Relaxed structures: Pbam Ru5Si3(010) on I-42d MgSiAs2(110)

2 cells of Ru5Si3(010) on 1 of MgSiAs2(110), with [101] along [1-11]; the film is strained by +3.9% and +2.0% in the plane and −2.4% along its normal. The learned potential PET-MAD placed the film on the substrate, for up to three pairs of terminations. DFT then relaxed up to 6 Å on each side of the interface, with the rest of the substrate held and the rest of the film rigid, and the same atoms of each slab alone.

The interface (22 As, 11 Mg, 30 Ru and 29 Si atoms), relaxed in r2SCAN+rVV10:
92
Lattice="6.7728 0 0 -1.6317 6.5733 0 0 0 50.4" pbc="T T F"
As 2.392 0.627 7.313
As 5.247 4.167 7.747
Mg 2.841 3.062 8.098
Si -1.135 6.445 8.192
As 5.782 0.911 9.641
Mg 3.322 0.008 9.73
Si -0.794 3.27 9.805
As 1.436 4.006 10.039
As 4.841 3.976 11.766
Si 2.594 3.285 11.943
Mg 5.123 6.568 11.922
As 2.433 0.935 12.054
As 1.613 4.227 13.857
Si 3.386 0 14.007
Mg -0.816 3.287 14.007
As 5.63 0.703 14.158
As 2.243 0.703 15.943
Si 0 0 16.094
Mg 2.571 3.287 16.094
As 4.999 4.227 16.244
As 5.815 0.94 18.029
Mg 3.386 0 18.18
Si -0.816 3.287 18.18
As 1.427 3.99 18.33
As 4.814 3.99 20.116
Mg 0 0 20.266
Si 2.571 3.287 20.266
As 2.429 0.94 20.417
As 1.613 4.227 22.202
Si 3.386 0 22.352
Mg -0.816 3.287 22.352
As 5.63 0.703 22.503
As 2.21 0.745 24.223
Si -1.616 6.522 24.41
Mg 2.465 3.337 24.55
As 4.942 4.18 24.595
Mg 3.439 0.003 26.334
As 5.922 0.863 26.368
Si 5.947 3.233 26.502
As 1.314 4.103 26.838
As 3.029 1.275 28.512
As 4.663 3.289 28.534
Mg 6.53 0.263 28.87
Si 1.9 3.782 29.118
Ru 1.48 1.78 30.337
Ru 3.758 4.787 30.27
Si 3.899 0.038 30.366
Si -0.629 2.825 30.369
Ru 1.061 4.507 31.166
Si -0.792 5.934 31.339
Ru 5.796 0.813 31.622
Si 3.065 2.956 31.78
Ru 2.881 0.551 32.418
Ru 5.333 3.7 32.394
Ru 0.855 2.351 32.911
Ru 3.116 5.228 32.885
Si 0.875 4.666 33.714
Ru -1.034 6.149 33.81
Si 5.278 1.222 33.855
Ru 3.398 2.685 34.145
Ru -0.747 3.352 35.047
Ru 1.768 6.542 35.048
Si 1.297 1.627 35.081
Si 3.912 4.979 35.075
Ru 6.106 0.564 36.1
Ru 1.904 3.85 36.1
Si 4.19 2.072 36.346
Si -0.012 5.358 36.346
Ru 1.999 1.129 37.23
Ru 4.569 4.416 37.23
Ru -0.101 2.773 37.661
Ru 2.469 6.06 37.661
Si 6.287 0.432 38.545
Si 2.085 3.718 38.545
Ru 4.006 2.207 38.735
Ru -0.196 5.493 38.735
Si 3.391 0.041 39.825
Si -0.811 3.327 39.825
Ru 1.365 1.63 39.91
Ru 3.935 4.916 39.91
Ru 5.438 1.09 40.809
Ru 1.236 4.377 40.809
Si 3.271 2.788 40.957
Si -0.931 6.075 40.957
Ru 2.876 0.449 42.094
Ru 5.447 3.735 42.094
Ru 0.665 2.174 42.461
Ru 3.236 5.46 42.461
Si 4.819 1.577 43.097
Ru 2.743 3.195 43.128
Si 0.617 4.864 43.097
Ru -1.46 6.481 43.128

The strained slab of Pbam Ru5Si3(010) alone (30 Ru and 18 Si atoms), relaxed in r2SCAN+rVV10:
48
Lattice="6.7728 0 0 -1.6317 6.5733 0 0 0 25.92" pbc="T T F"
Ru 1.394 1.71 6.628
Si 5.999 2.963 6.611
Ru 4.073 4.732 6.606
Si 2.251 6.422 6.699
Ru 1.029 4.469 7.382
Si -0.828 6.023 7.6
Ru 5.718 0.875 7.752
Si 3.035 2.969 7.876
Ru 2.876 0.565 8.671
Ru 5.342 3.678 8.745
Ru 0.846 2.316 9.117
Ru 3.142 5.239 9.078
Si 0.898 4.637 9.859
Si 5.265 1.235 10.028
Ru -1.006 6.115 10.055
Ru 3.369 2.701 10.316
Si 1.285 1.629 11.297
Ru -0.737 3.33 11.3
Si 3.894 4.983 11.286
Ru 1.78 6.535 11.262
Ru 6.104 0.561 12.309
Ru 1.901 3.847 12.309
Si 4.187 2.068 12.554
Si -0.015 5.355 12.554
Ru 1.996 1.126 13.438
Ru 4.566 4.413 13.438
Ru -0.104 2.77 13.869
Ru 2.466 6.057 13.869
Si 6.284 0.428 14.754
Si 2.082 3.715 14.754
Ru 4.003 2.203 14.944
Ru -0.199 5.49 14.944
Si 3.388 0.038 16.034
Si -0.814 3.324 16.034
Ru 1.362 1.627 16.119
Ru 3.932 4.913 16.119
Ru 5.435 1.087 17.018
Ru 1.233 4.373 17.018
Si 3.268 2.785 17.166
Si -0.934 6.072 17.166
Ru 2.873 0.446 18.303
Ru 5.444 3.732 18.303
Ru 0.662 2.171 18.67
Ru 3.233 5.457 18.67
Si 4.816 1.574 19.306
Ru 2.74 3.191 19.337
Si 0.614 4.861 19.306
Ru -1.462 6.478 19.337

The interface (22 As, 11 Mg, 30 Ru and 29 Si atoms), relaxed in r2SCAN+rVV10:
92
Lattice="6.7728 0 0 -1.6317 6.5733 0 0 0 50.4" pbc="T T F"
As 2.392 0.627 7.417
As 5.247 4.167 7.85
Mg 2.841 3.062 8.202
Si -1.135 6.445 8.296
As 5.782 0.911 9.745
Mg 3.322 0.008 9.834
Si -0.794 3.27 9.909
As 1.436 4.006 10.142
As 4.841 3.976 11.87
Si 2.594 3.285 12.047
Mg 5.123 6.568 12.026
As 2.433 0.935 12.157
As 1.613 4.227 13.961
Si 3.386 0 14.111
Mg -0.816 3.287 14.111
As 5.63 0.703 14.261
As 2.243 0.703 16.047
Si 0 0 16.197
Mg 2.571 3.287 16.197
As 4.999 4.227 16.348
As 5.815 0.94 18.133
Mg 3.386 0 18.284
Si -0.816 3.287 18.284
As 1.427 3.99 18.434
As 4.814 3.99 20.219
Mg 0 0 20.37
Si 2.571 3.287 20.37
As 2.429 0.94 20.52
As 1.613 4.227 22.306
Si 3.386 0 22.456
Mg -0.816 3.287 22.456
As 5.63 0.703 22.607
Si 0.069 0.005 24.482
As 2.315 0.679 24.459
Mg 2.552 3.295 24.552
As 4.962 4.263 24.634
As 5.889 0.961 26.373
Si -0.773 3.298 26.476
As 1.401 4.148 26.762
Mg 3.415 0.241 26.923
As 4.701 3.624 28.49
Si 2.407 3.347 28.707
Mg 6.202 1.415 28.892
As 1.791 0.075 29.134
Ru 3.565 1.549 29.718
Ru 5.449 5.184 30.237
Si 3.244 6.204 30.241
Si 0.588 3.647 30.561
Ru 2.996 3.98 30.914
Ru 0.928 1.264 31.059
Ru 5.37 2.633 31.524
Ru 1.15 5.908 31.489
Si 3.107 1.767 32.305
Ru 3.941 6.405 32.474
Si -0.962 4.885 32.574
Ru 1.179 3.291 32.839
Ru 1.395 0.477 33.666
Si 6.035 1.991 33.659
Ru 3.917 3.733 33.692
Si 1.945 5.457 33.68
Ru 4.102 0.988 34.681
Ru -0.205 4.345 34.809
Si 4.644 5.854 34.971
Si 2.206 2.443 35.068
Ru -0.07 1.589 35.86
Ru 2.501 4.876 35.86
Ru 4.601 3.231 36.291
Ru 0.399 6.518 36.291
Si 4.211 0.882 37.176
Si 0.009 4.168 37.176
Ru 1.938 2.668 37.423
Ru 4.508 5.955 37.423
Si 1.36 0.47 38.434
Ru 6.034 2.107 38.438
Si 3.93 3.757 38.434
Ru 1.831 5.394 38.438
Ru 3.354 1.558 39.484
Ru -0.848 4.844 39.484
Si 5.261 0.061 39.795
Si 1.059 3.348 39.795
Ru 0.709 0.974 40.593
Ru 3.279 4.26 40.593
Ru 5.392 2.616 41.004
Ru 1.189 5.902 41.004
Si 3.102 1.75 41.884
Si -1.1 5.036 41.884
Ru 1.203 3.237 42.215
Ru 3.774 6.523 42.215
Ru 1.456 0.388 43.085
Si 6.183 1.989 43.114
Ru 4.027 3.675 43.085
Si 1.981 5.276 43.114

The strained slab of Pbam Ru5Si3(010) alone (30 Ru and 18 Si atoms), relaxed in r2SCAN+rVV10:
48
Lattice="6.7728 0 0 -1.6317 6.5733 0 0 0 25.92" pbc="T T F"
Si 4.987 0.452 6.625
Ru 2.874 2.105 6.572
Si 0.785 3.738 6.625
Ru -1.329 5.392 6.572
Ru 0.752 1.116 7.317
Ru 3.322 4.402 7.317
Ru 5.532 2.675 7.619
Ru 1.329 5.961 7.619
Si 3.385 1.705 8.758
Si -0.818 4.992 8.758
Ru 1.37 3.281 8.911
Ru 3.941 6.567 8.911
Ru 1.465 0.558 9.821
Ru 4.035 3.845 9.821
Si 6.089 2.239 9.875
Si 1.887 5.526 9.875
Ru 4.149 1.108 10.963
Ru -0.053 4.394 10.963
Si 2.234 2.605 11.24
Si 4.804 5.892 11.24
Ru 0.014 1.694 12.062
Ru 2.585 4.981 12.062
Ru 2.115 0.05 12.493
Ru 4.686 3.336 12.493
Si 4.295 0.987 13.378
Si 0.093 4.273 13.378
Ru 2.022 2.773 13.624
Ru 4.592 6.059 13.624
Si 1.444 0.575 14.636
Ru 6.118 2.212 14.639
Si 4.014 3.862 14.636
Ru 1.916 5.498 14.639
Ru 3.439 1.663 15.686
Ru -0.764 4.949 15.686
Si 5.345 0.166 15.997
Si 1.143 3.453 15.997
Ru 0.793 1.078 16.795
Ru 3.363 4.365 16.795
Ru 5.476 2.721 17.206
Ru 1.274 6.007 17.206
Si 3.186 1.854 18.086
Si -1.016 5.141 18.086
Ru 5.49 0.055 18.417
Ru 1.288 3.342 18.417
Ru 1.54 0.493 19.287
Si -0.505 2.094 19.316
Ru 4.111 3.78 19.287
Si 2.065 5.38 19.316

The interface (22 As, 11 Mg, 30 Ru and 29 Si atoms), relaxed in r2SCAN+rVV10:
92
Lattice="6.7728 0 0 -1.6317 6.5733 0 0 0 50.4" pbc="T T F"
As 2.392 0.627 7.287
As 5.247 4.167 7.721
Mg 2.841 3.062 8.073
Si -1.135 6.445 8.167
As 5.782 0.911 9.616
Mg 3.322 0.008 9.705
Si -0.794 3.27 9.78
As 1.436 4.006 10.013
As 4.841 3.976 11.741
Si 2.594 3.285 11.918
Mg 5.123 6.568 11.896
As 2.433 0.935 12.028
As 1.613 4.227 13.832
Si 3.386 0 13.982
Mg -0.816 3.287 13.982
As 5.63 0.703 14.132
As 2.243 0.703 15.918
Si 0 0 16.068
Mg 2.571 3.287 16.068
As 4.999 4.227 16.219
As 5.815 0.94 18.004
Mg 3.386 0 18.154
Si -0.816 3.287 18.154
As 1.427 3.99 18.305
As 4.814 3.99 20.09
Mg 0 0 20.241
Si 2.571 3.287 20.241
As 2.429 0.94 20.391
As 1.613 4.227 22.176
Si 3.386 0 22.327
Mg -0.816 3.287 22.327
As 5.63 0.703 22.477
As 2.215 0.737 24.206
Si -1.619 6.527 24.388
Mg 2.476 3.329 24.536
As 4.952 4.188 24.557
As 5.897 0.879 26.341
Mg 1.801 6.541 26.311
Si -0.805 3.253 26.46
As 1.347 4.065 26.862
As 2.859 1.218 28.465
As 4.658 3.344 28.451
Mg 6.54 0.248 28.817
Si 1.903 3.756 29.179
Si -0.568 2.984 30.215
Si 2.101 6.445 30.194
Ru 3.786 4.796 30.265
Ru 1.44 1.727 30.407
Ru 1.086 4.457 31.228
Si -0.799 5.941 31.264
Ru 5.544 0.983 31.384
Si 3.562 2.509 31.383
Ru 2.863 0.406 32.424
Ru 5.343 3.779 32.356
Si 3.122 5.451 32.63
Si 0.468 2.314 32.743
Ru 2.678 3.158 33.454
Ru -1.464 6.449 33.506
Ru 4.846 1.555 33.945
Ru 0.589 4.773 33.957
Si 5.197 3.874 34.846
Si 2.648 0.568 34.858
Ru 3.266 5.378 35.05
Ru 0.727 2.071 35.105
Si 5.494 0.988 36.106
Ru 3.396 2.632 36.109
Si 1.292 4.275 36.106
Ru -0.806 5.918 36.109
Ru -0.717 3.183 37.148
Ru 1.853 6.47 37.148
Si 1.568 1.405 37.393
Si 4.139 4.691 37.393
Ru 6.15 0.462 38.278
Ru 1.947 3.749 38.278
Ru 4.039 2.116 38.73
Ru -0.163 5.403 38.73
Si -0.548 3.06 39.596
Si 2.022 6.347 39.596
Ru 1.411 1.52 39.874
Ru 3.982 4.806 39.874
Ru 5.502 0.981 40.804
Ru 1.3 4.268 40.804
Si 3.275 2.707 40.855
Si -0.927 5.994 40.855
Ru 2.9 0.354 42.037
Ru 5.471 3.641 42.037
Si 0.632 2.135 42.24
Si 3.202 5.421 42.24
Ru 2.661 3.197 43.017
Ru -1.542 6.484 43.017
Ru 4.801 1.505 43.148
Ru 0.598 4.792 43.148

The strained slab of Pbam Ru5Si3(010) alone (30 Ru and 18 Si atoms), relaxed in r2SCAN+rVV10:
48
Lattice="6.7728 0 0 -1.6317 6.5733 0 0 0 25.92" pbc="T T F"
Si -0.57 3.085 6.513
Si 2.001 6.372 6.513
Ru 1.396 1.548 6.657
Ru 3.967 4.835 6.657
Si 3.429 2.607 7.509
Si -0.773 5.893 7.509
Ru 5.466 1.013 7.561
Ru 1.264 4.3 7.561
Ru 2.842 0.417 8.701
Ru 5.413 3.703 8.702
Si 0.588 2.181 8.869
Si 3.158 5.467 8.869
Ru 2.724 3.159 9.713
Ru -1.478 6.445 9.713
Ru 4.833 1.507 10.165
Ru 0.631 4.794 10.165
Si 2.649 0.569 11.117
Si 5.22 3.855 11.117
Ru 0.721 2.077 11.3
Ru 3.291 5.364 11.3
Si 5.505 0.984 12.335
Ru 3.407 2.627 12.339
Si 1.302 4.27 12.335
Ru -0.796 5.914 12.339
Ru -0.707 3.179 13.378
Ru 1.864 6.466 13.378
Si 1.579 1.4 13.623
Si 4.149 4.687 13.623
Ru 6.16 0.457 14.507
Ru 1.958 3.744 14.507
Ru 4.049 2.112 14.959
Ru -0.153 5.398 14.959
Si -0.537 3.056 15.825
Si 2.033 6.342 15.825
Ru 1.422 1.515 16.104
Ru 3.992 4.802 16.104
Ru 5.513 0.977 17.034
Ru 1.311 4.263 17.034
Si 3.286 2.703 17.085
Si -0.916 5.989 17.085
Ru 2.911 0.349 18.267
Ru 5.481 3.636 18.267
Si 0.642 2.13 18.47
Si 3.213 5.417 18.47
Ru 2.671 3.193 19.247
Ru -1.531 6.479 19.247
Ru 4.811 1.5 19.378
Ru 0.609 4.787 19.378
